Relaxed crystal structures

(SF3)(BF4) (Pnma), relaxed in r2SCAN:
{"group": "Pnma", "cell": {"a": 9.405, "b": 5.68, "c": 8.967}, "sites": [["S", "4c", 0.285, 0.25, 0.1154], ["B", "4c", 0.0178, 0.25, 0.6628], ["F", "4c", 0.8684, 0.25, 0.6551], ["F", "4c", 0.0746, 0.25, 0.5205], ["F", "8d", 0.0641, 0.0486, 0.741], ["F", "4c", 0.225, 0.25, 0.2737], ["F", "8d", 0.1917, 0.0487, 0.0563]]}

(SF3)(BF4) (R3), relaxed in r2SCAN+rVV10:
{"group": "R3", "cell": {"a": 5.325, "c": 18.619}, "sites": [["B", "3a", 0, 0, 0], ["S", "3a", 0, 0, 0.7544], ["F", "3a", 0, 0, 0.9267], ["F", "9b", 0.2334, 0.2605, 0.0273], ["F", "9b", 0.2721, 0.0591, 0.7966]]}

(SOF3)(BF4) (R3m), relaxed in r2SCAN+rVV10:
{"group": "R3m", "cell": {"a": 6.967, "c": 8.837}, "sites": [["S", "3a", 0, 0, 0], ["O", "3a", 0, 0, 0.1559], ["B", "3a", 0, 0, 0.4814], ["F", "3a", 0, 0, 0.6404], ["F", "9b", 0.8904, 0.1096, 0.9238], ["F", "9b", 0.8902, 0.1098, 0.4289]]}
